Relaxed structures: Fm-3m MgS(100) on Fd-3m Bi2Sn2O7(110)

6 cells of MgS(100) on 1 of Bi2Sn2O7(110), with [011] along [1-10]; the film is strained by +2.4% and −3.5% in the plane and +0.4% along its normal. The learned potential PET-MAD placed the film on the substrate, for up to three pairs of terminations. DFT then relaxed up to 6 Å on each side of the interface, with the rest of the substrate held and the rest of the film rigid, and the same atoms of each slab alone.

The interface (20 Bi, 42 Mg, 70 O, 42 S and 20 Sn atoms), relaxed in r2SCAN+rVV10:
194
Lattice="7.5026 0 0 0 10.6103 0 0 0 50.4" pbc="T T F"
O 1.162 7.92 6.68
O 5.667 8.4 6.75
Bi 3.982 9.717 7.067
Sn 7.355 9.354 7.233
O 1.327 0.117 7.43
O 5.915 0.245 7.494
Bi 1.624 6.994 8.505
O 3.705 0.93 8.625
O 3.426 8.52 8.739
Sn 1.729 1.243 9.034
O 4.085 4.672 8.957
Sn 5.66 1.369 9.145
O 7.471 2.264 9.054
O 7.377 5.555 9.101
O 0.13 8.498 9.066
Bi 5.396 6.329 9.18
O 2.171 2.694 10.431
O 5.955 10.568 10.54
O 1.603 10.588 10.604
O 5.252 2.572 10.678
Sn 3.759 3.959 10.839
Bi 0.252 4.082 10.77
Bi 3.635 9.12 10.971
Sn 7.491 9.263 10.951
O 5.225 5.378 11.219
O 2.199 5.226 11.285
O 1.601 8.015 11.292
O 5.96 7.955 11.26
O 3.751 0 12.779
Bi 1.876 1.326 12.779
Bi 5.627 1.326 12.779
O 0 2.653 12.779
O 3.751 3.116 12.779
O 0 5.769 12.779
Sn 1.876 6.631 12.779
Sn 5.627 6.631 12.779
O 3.751 7.494 12.779
O 0 10.147 12.779
O 2.203 5.305 14.327
O 5.299 5.305 14.327
O 1.548 7.958 14.327
O 5.955 7.958 14.327
Bi 0 3.979 14.654
Sn 3.751 3.979 14.654
Sn 0 9.284 14.654
Bi 3.751 9.284 14.654
O 1.548 0 14.982
O 5.955 0 14.982
O 2.203 2.653 14.982
O 5.299 2.653 14.982
O 3.751 0.463 16.53
Sn 1.876 1.326 16.53
Sn 5.627 1.326 16.53
O 0 2.189 16.53
O 3.751 4.842 16.53
O 0 5.305 16.53
Bi 1.876 6.631 16.53
Bi 5.627 6.631 16.53
O 3.751 7.958 16.53
O 0 8.421 16.53
O 1.548 0 18.078
O 5.955 0 18.078
O 2.203 2.653 18.078
O 5.299 2.653 18.078
Bi 0 3.979 18.405
Sn 3.751 3.979 18.405
Sn 0 9.284 18.405
Bi 3.751 9.284 18.405
O 2.203 5.305 18.733
O 5.299 5.305 18.733
O 1.548 7.958 18.733
O 5.955 7.958 18.733
Bi 1.729 1.155 20.23
O 7.439 2.587 20.203
O 3.69 10.559 20.247
Bi 5.461 1.574 20.271
O 3.89 3.235 20.326
O 7.498 5.755 20.252
Sn 1.851 6.613 20.279
Sn 5.658 6.591 20.286
O 3.754 7.457 20.327
O 0.149 10.15 20.279
O 5.982 8.136 21.58
O 2.204 5.258 21.779
O 1.499 7.909 21.847
O 5.243 5.483 22
Bi 4.01 9.031 22.004
Sn 0.032 9.327 22.141
Bi 0.226 4.022 22.307
Sn 3.778 4.031 22.264
O 1.507 0.084 22.523
O 5.282 2.624 22.453
O 2.171 2.789 22.649
O 5.921 10.503 22.677
O 3.977 7.73 23.838
O 0.037 5.41 23.93
Sn 1.805 1.361 24.033
Sn 5.687 1.385 23.995
O 0.106 8.524 23.998
O 7.483 2.287 24.055
Bi 1.666 6.87 24.052
O 3.855 4.614 24.19
Bi 5.359 6.09 24.347
O 3.755 1.034 24.413
Bi 4.005 9.395 25.581
O 1.454 0.299 25.718
O 5.984 0.258 25.71
Sn 0.035 9.35 25.836
O 1.713 8.105 26.033
O 5.807 8.206 26.125
Mg 1.856 0.856 27.729
Mg 5.717 0.862 27.815
S 3.791 2.542 27.87
S 0.038 2.589 27.948
S 3.811 6.027 27.9
S 0.035 6.002 28.006
Mg 1.913 7.714 27.984
Mg 1.93 4.292 28.147
Mg 5.69 7.733 28.062
S 3.756 9.685 28.141
Mg 5.66 4.282 28.18
S 0.049 9.674 28.245
S 1.919 0.758 30.646
S 5.67 0.757 30.628
Mg 0.049 2.493 30.583
Mg 3.788 2.478 30.574
Mg 0.047 6.053 30.601
Mg 3.795 6.063 30.61
S 1.93 7.822 30.622
S 5.663 7.829 30.639
S 1.935 4.282 30.657
S 5.654 4.279 30.671
Mg 3.79 9.622 30.721
Mg 0.054 9.613 30.764
Mg 1.92 0.751 33.254
Mg 5.671 0.751 33.254
S 0.044 2.52 33.254
S 3.795 2.52 33.254
Mg 1.92 4.288 33.254
Mg 5.671 4.288 33.254
S 0.044 6.056 33.254
S 3.795 6.056 33.254
Mg 1.92 7.825 33.254
Mg 5.671 7.825 33.254
S 0.044 9.593 33.254
S 3.795 9.593 33.254
S 1.92 0.751 35.856
S 5.671 0.751 35.856
Mg 0.044 2.52 35.856
Mg 3.795 2.52 35.856
S 1.92 4.288 35.856
S 5.671 4.288 35.856
Mg 0.044 6.056 35.856
Mg 3.795 6.056 35.856
S 1.92 7.825 35.856
S 5.671 7.825 35.856
Mg 0.044 9.593 35.856
Mg 3.795 9.593 35.856
Mg 1.92 0.751 38.457
Mg 5.671 0.751 38.457
S 0.044 2.52 38.457
S 3.795 2.52 38.457
Mg 1.92 4.288 38.457
Mg 5.671 4.288 38.457
S 0.044 6.056 38.457
S 3.795 6.056 38.457
Mg 1.92 7.825 38.457
Mg 5.671 7.825 38.457
S 0.044 9.593 38.457
S 3.795 9.593 38.457
S 1.919 0.748 41.026
S 5.67 0.748 41.026
S 1.919 4.285 41.026
S 5.67 4.285 41.026
S 1.919 7.822 41.026
S 5.67 7.822 41.026
Mg 0.044 2.518 41.108
Mg 3.795 2.518 41.108
Mg 0.044 6.055 41.108
Mg 3.795 6.055 41.108
Mg 0.044 9.592 41.108
Mg 3.795 9.592 41.108
Mg 1.917 0.75 43.538
Mg 5.668 0.75 43.538
Mg 1.917 4.286 43.538
Mg 5.668 4.286 43.538
Mg 1.917 7.823 43.538
Mg 5.668 7.823 43.538
S 0.043 2.516 43.724
S 3.794 2.516 43.724
S 0.043 6.053 43.724
S 3.794 6.053 43.724
S 0.043 9.59 43.724
S 3.794 9.59 43.724

The strained slab of Fm-3m MgS(100) alone (42 Mg and 42 S atoms), relaxed in r2SCAN+rVV10:
84
Lattice="7.5026 0 0 0 10.6103 0 0 0 28.8" pbc="T T F"
S 0.042 2.511 6.516
S 3.793 2.511 6.516
S 0.042 6.048 6.516
S 3.793 6.048 6.516
S 0.042 9.584 6.516
S 3.793 9.584 6.516
Mg 1.917 0.743 6.706
Mg 5.668 0.743 6.706
Mg 1.917 4.28 6.706
Mg 5.668 4.28 6.706
Mg 1.917 7.816 6.706
Mg 5.668 7.816 6.706
Mg 0.042 2.513 9.149
Mg 3.794 2.513 9.149
Mg 0.042 6.05 9.149
Mg 3.794 6.05 9.149
Mg 0.042 9.586 9.149
Mg 3.794 9.586 9.149
S 1.918 0.745 9.214
S 5.669 0.745 9.214
S 1.918 4.281 9.214
S 5.669 4.281 9.214
S 1.918 7.818 9.214
S 5.669 7.818 9.214
Mg 1.919 0.748 11.798
Mg 5.671 0.748 11.798
S 0.044 2.517 11.798
S 3.795 2.517 11.798
Mg 1.919 4.285 11.798
Mg 5.671 4.285 11.798
S 0.044 6.053 11.798
S 3.795 6.053 11.798
Mg 1.919 7.822 11.798
Mg 5.671 7.822 11.798
S 0.044 9.59 11.798
S 3.795 9.59 11.798
S 1.919 0.748 14.4
S 5.671 0.748 14.4
Mg 0.044 2.517 14.4
Mg 3.795 2.517 14.4
S 1.919 4.285 14.4
S 5.671 4.285 14.4
Mg 0.044 6.053 14.4
Mg 3.795 6.053 14.4
S 1.919 7.822 14.4
S 5.671 7.822 14.4
Mg 0.044 9.59 14.4
Mg 3.795 9.59 14.4
Mg 1.919 0.748 17.002
Mg 5.671 0.748 17.002
S 0.044 2.517 17.002
S 3.795 2.517 17.002
Mg 1.919 4.285 17.002
Mg 5.671 4.285 17.002
S 0.044 6.053 17.002
S 3.795 6.053 17.002
Mg 1.919 7.822 17.002
Mg 5.671 7.822 17.002
S 0.044 9.59 17.002
S 3.795 9.59 17.002
S 1.919 0.745 19.571
S 5.67 0.745 19.571
S 1.919 4.282 19.571
S 5.67 4.282 19.571
S 1.919 7.819 19.571
S 5.67 7.819 19.571
Mg 0.043 2.515 19.653
Mg 3.795 2.515 19.653
Mg 0.043 6.052 19.653
Mg 3.795 6.052 19.653
Mg 0.043 9.589 19.653
Mg 3.795 9.589 19.653
Mg 1.917 0.747 22.082
Mg 5.668 0.747 22.082
Mg 1.917 4.283 22.082
Mg 5.668 4.283 22.082
Mg 1.917 7.82 22.082
Mg 5.668 7.82 22.082
S 0.043 2.513 22.268
S 3.794 2.513 22.268
S 0.043 6.05 22.268
S 3.794 6.05 22.268
S 0.043 9.587 22.268
S 3.794 9.587 22.268
